Relaxed structures from a DFT study of these cases:
- interstitial N in Co (P63/mmc); ferromagnetic
- a neutral Co vacancy in Co (P63/mmc); ferromagnetic
- N trapped at a vacancy in Co (P63/mmc); ferromagnetic
- N migration by the interstitial mechanism in Co (P63/mmc); ferromagnetic

They can include metastable forms, forms that only their symmetry keeps from distorting, and reference structures, such as a clean host or a free molecule. Many lattices were held, and may come from another functional. Learned potentials proposed many of the starting structures, and made any amorphous part.

A supercell (96 Co and 1 N atoms, net moment 156.2 μB), relaxed in RPBE:
97
Lattice="10.0648 0 0 -5.0324 8.7164 0 0 0 12.1992" pbc="T T T"
Co -0.036 1.474 1
Co 2.517 1.526 0.967
Co 5.069 1.474 1
Co 7.549 1.453 1.016
Co -1.258 3.632 1.016
Co 1.258 3.639 1.014
Co 3.775 3.639 1.014
Co 6.29 3.632 1.016
Co -2.516 5.769 1
Co 0.006 5.807 1.014
Co 2.517 5.811 1.017
Co 5.027 5.807 1.014
Co -3.838 7.954 0.967
Co -1.194 7.954 0.968
Co 1.265 7.987 1.014
Co 3.768 7.987 1.014
N 2.516 0 2.034
Co 6.297 0.73 3.053
Co 8.8 0.73 3.053
Co 1.195 0.763 3.1
Co 3.838 0.763 3.099
Co -0.006 2.91 3.053
Co 2.516 2.948 3.067
Co 5.038 2.91 3.053
Co 7.549 2.906 3.051
Co -1.257 5.078 3.053
Co 1.258 5.085 3.052
Co 3.775 5.085 3.052
Co 6.29 5.078 3.053
Co -2.516 7.19 3.099
Co 0.037 7.243 3.067
Co 4.996 7.243 3.067
Co 2.516 7.264 3.051
Co -0.013 1.46 5.098
Co 2.517 1.465 5.106
Co 5.045 1.46 5.097
Co 7.549 1.453 5.086
Co -1.258 3.632 5.086
Co 1.255 3.635 5.09
Co 3.778 3.635 5.09
Co 6.291 3.632 5.086
Co -2.516 5.796 5.097
Co 0.001 5.807 5.09
Co 2.517 5.811 5.082
Co 5.032 5.807 5.09
Co -3.785 7.984 5.106
Co -1.247 7.984 5.106
Co 1.263 7.992 5.09
Co 3.77 7.992 5.09
Co 1.255 0.728 7.124
Co 3.778 0.728 7.124
Co 6.294 0.725 7.12
Co 8.804 0.726 7.12
Co 0 2.909 7.12
Co 2.517 2.909 7.117
Co 5.033 2.909 7.12
Co 7.549 2.906 7.119
Co -1.255 5.083 7.12
Co 1.261 5.086 7.118
Co 3.772 5.086 7.118
Co 6.289 5.083 7.12
Co -2.516 7.261 7.124
Co 0.003 7.262 7.117
Co 2.516 7.261 7.118
Co 5.03 7.262 7.117
Co -0.002 1.454 9.15
Co 2.517 1.456 9.143
Co 5.035 1.454 9.15
Co 7.549 1.455 9.149
Co -1.26 3.631 9.149
Co 1.256 3.634 9.147
Co 3.777 3.634 9.146
Co 6.293 3.631 9.149
Co -2.516 5.808 9.15
Co 0.001 5.808 9.147
Co 2.517 5.811 9.148
Co 5.032 5.808 9.147
Co -3.777 7.988 9.143
Co -1.255 7.988 9.143
Co 1.261 7.991 9.147
Co 3.772 7.991 9.147
Co 1.248 0.733 11.16
Co 3.785 0.732 11.16
Co 6.295 0.725 11.176
Co 8.803 0.725 11.176
Co 0 2.91 11.176
Co 2.517 2.92 11.169
Co 5.033 2.91 11.176
Co 7.549 2.906 11.185
Co -1.254 5.082 11.176
Co 1.259 5.085 11.18
Co 3.775 5.085 11.18
Co 6.287 5.082 11.176
Co -2.516 7.252 11.16
Co 0.013 7.256 11.169
Co 2.516 7.264 11.18
Co 5.02 7.256 11.169

A supercell (95 Co and 1 N atoms, net moment 155.2 μB), relaxed in RPBE:
96
Lattice="10.0648 0 0 -5.0324 8.7164 0 0 0 12.1992" pbc="T T T"
N 0 0.072 0.053
Co 2.54 1.468 1.035
Co 5.033 1.452 1.019
Co 7.525 1.467 1.036
Co -1.24 3.613 1.018
Co 1.241 3.612 1.018
Co 3.777 3.633 1.016
Co 6.288 3.633 1.017
Co -2.51 5.806 1.02
Co 0 5.81 1.016
Co 2.511 5.806 1.02
Co 5.033 5.773 1.034
Co -1.253 7.986 1.018
Co 1.253 7.986 1.018
Co -3.732 7.984 1.071
Co 3.732 7.984 1.071
Co 0 2.868 3.014
Co -1.256 5.077 3.05
Co 1.256 5.077 3.05
Co 1.247 0.739 3.06
Co 3.779 0.72 3.055
Co 6.286 0.72 3.055
Co 8.818 0.739 3.06
Co 2.515 2.902 3.052
Co 5.032 2.904 3.051
Co 7.55 2.903 3.052
Co 3.772 5.075 3.059
Co 6.294 5.075 3.059
Co 5.032 7.245 3.067
Co -2.504 7.25 3.058
Co 0 7.259 3.051
Co 2.504 7.25 3.058
Co 0 1.451 5.11
Co 2.516 1.45 5.073
Co 5.032 1.452 5.083
Co 7.549 1.45 5.073
Co -1.251 3.625 5.067
Co 1.251 3.625 5.067
Co 3.775 3.63 5.09
Co 6.29 3.63 5.09
Co -2.514 5.806 5.084
Co 0 5.81 5.084
Co 2.514 5.806 5.084
Co 5.032 5.808 5.087
Co -3.769 7.992 5.078
Co -1.253 7.988 5.086
Co 1.254 7.988 5.086
Co 3.769 7.992 5.078
Co 1.262 0.729 7.113
Co 3.774 0.727 7.112
Co 6.291 0.728 7.112
Co 8.803 0.729 7.113
Co 0 2.907 7.121
Co 2.515 2.909 7.113
Co 5.032 2.905 7.116
Co 7.55 2.909 7.114
Co -1.257 5.081 7.112
Co 1.257 5.082 7.112
Co 3.774 5.085 7.119
Co 6.291 5.085 7.118
Co -2.517 7.264 7.116
Co 0 7.261 7.117
Co 2.517 7.264 7.116
Co 5.032 7.265 7.111
Co 0 1.464 9.131
Co 2.525 1.464 9.142
Co 5.033 1.454 9.147
Co 7.54 1.463 9.142
Co 3.775 3.637 9.146
Co 6.29 3.637 9.146
Co -2.513 5.811 9.146
Co 2.513 5.811 9.146
Co 5.033 5.812 9.146
Co -3.763 7.99 9.138
Co -1.254 7.994 9.145
Co 1.254 7.994 9.144
Co 3.763 7.99 9.138
Co -1.258 3.634 9.152
Co 1.259 3.634 9.152
Co 0 5.813 9.151
Co 3.777 0.731 11.181
Co 6.287 0.731 11.181
Co 1.296 0.769 11.157
Co 8.769 0.769 11.157
Co 0 2.938 11.187
Co 2.518 2.907 11.183
Co 5.032 2.909 11.181
Co 7.547 2.908 11.183
Co -1.258 5.086 11.184
Co 1.258 5.086 11.184
Co 3.778 5.086 11.181
Co 6.287 5.086 11.181
Co -2.486 7.249 11.172
Co 2.486 7.249 11.172
Co 5.032 7.24 11.176
Co 0 7.266 11.181
